Relaxed crystal structures

MgCrO4 (I-4), relaxed in r2SCAN+U:
{"group": "I-4", "cell": {"a": 5.77, "c": 8.234}, "sites": [["Cr", "2a", 0, 0, 0], ["Mg", "2c", 0, 0.5, 0.25], ["O", "8g", 0.0383, 0.228, 0.1144]]}

Y2Cr3O12 (P-4), no spin, relaxed in r2SCAN+U:
{"group": "P-4", "cell": {"a": 6.101, "c": 9.049}, "sites": [["Y", "2g", 0, 0.5, 0.2257], ["Cr", "1a", 0, 0, 0], ["Cr", "1c", 0.5, 0.5, 0], ["Cr", "1d", 0.5, 0.5, 0.5], ["O", "4h", 0.0921, 0.1926, 0.1096], ["O", "4h", 0.3056, 0.5999, 0.1045], ["O", "4h", 0.2758, 0.4772, 0.4001]]}

CrUO6 (P42/m), relaxed in r2SCAN+U:
{"group": "P4_2/m", "cell": {"a": 5.074, "c": 10.7}, "sites": [["U", "2c", 0, 0.5, 0], ["Cr", "2e", 0, 0, 0.25], ["O", "8k", 0.1369, 0.2269, 0.1619], ["O", "4j", 0.2923, 0.6887, 0]]}

CrUO6 (P42/mmc), no spin, relaxed in r2SCAN+U:
{"group": "P4_2/mmc", "cell": {"a": 6.193, "c": 9.913}, "sites": [["U", "2c", 0, 0.5, 0], ["Cr", "2e", 0, 0, 0.25], ["O", "8o", 0, 0.2167, 0.1552], ["O", "4m", 0.2829, 0.5, 0]]}

CrNpO6 (P42/m), relaxed in r2SCAN+U:
{"group": "P4_2/m", "cell": {"a": 5.157, "c": 10.477}, "sites": [["Np", "2c", 0, 0.5, 0], ["Cr", "2e", 0, 0, 0.25], ["O", "8k", 0.1338, 0.2241, 0.1603], ["O", "4j", 0.2889, 0.6756, 0]]}

CrPuO6 (P42/m), relaxed in r2SCAN+U:
{"group": "P4_2/m", "cell": {"a": 5.338, "c": 10.307}, "sites": [["Pu", "2c", 0, 0.5, 0], ["Cr", "2e", 0, 0, 0.25], ["O", "8k", 0.1233, 0.2195, 0.1586], ["O", "4j", 0.2844, 0.6557, 0]]}

CrNpO6 (P42/m), relaxed in PBEsol:
{"group": "P4_2/m", "cell": {"a": 5.657, "c": 10.007}, "sites": [["Np", "2c", 0, 0.5, 0], ["Cr", "2e", 0, 0, 0.25], ["O", "8k", 0.0872, 0.2225, 0.1556], ["O", "4j", 0.2879, 0.6127, 0]]}
